Relaxed surfaces of Be3B2C (Pnma)

Miller indices refer to the conventional cell with roughly a = 11.2 Å, b = 3.0 Å, c = 5.2 Å. A slab's termination, or an adsorbate's site, needn't be the most stable one. Unless it was free, the lattice is the bulk crystal's, which may come from another functional.

A (100) slab (8 B, 12 Be and 4 C atoms), relaxed in r2SCAN with the first 11 atoms held:
24
Lattice="2.9869 0 0 0 5.1447 0 0 0 23.8003" pbc="T T F"
Be 0.747 4.825 9.94
Be 2.24 2.059 10.031
C 2.24 3.856 10.383
C 0.747 1.288 10.776
Be 0.747 3.086 11.129
Be 2.24 0.319 11.22
Be 0.747 1.304 12.58
B 0.747 4.687 13.387
B 2.24 0.42 13.51
B 0.747 2.992 13.52
B 2.24 2.115 13.644
Be 0.747 1.284 7
B 0.747 3.042 7.479
B 2.24 2.172 7.618
B 0.747 4.712 7.638
B 2.24 0.433 7.692
Be 2.24 3.847 8.575
Be 2.24 3.873 14.443
Be 2.24 0.579 15.791
Be 0.747 2.928 15.853
C 2.24 3.893 16.281
C 0.747 1.322 16.573
Be 0.747 4.755 16.814
Be 2.24 2.17 17.003
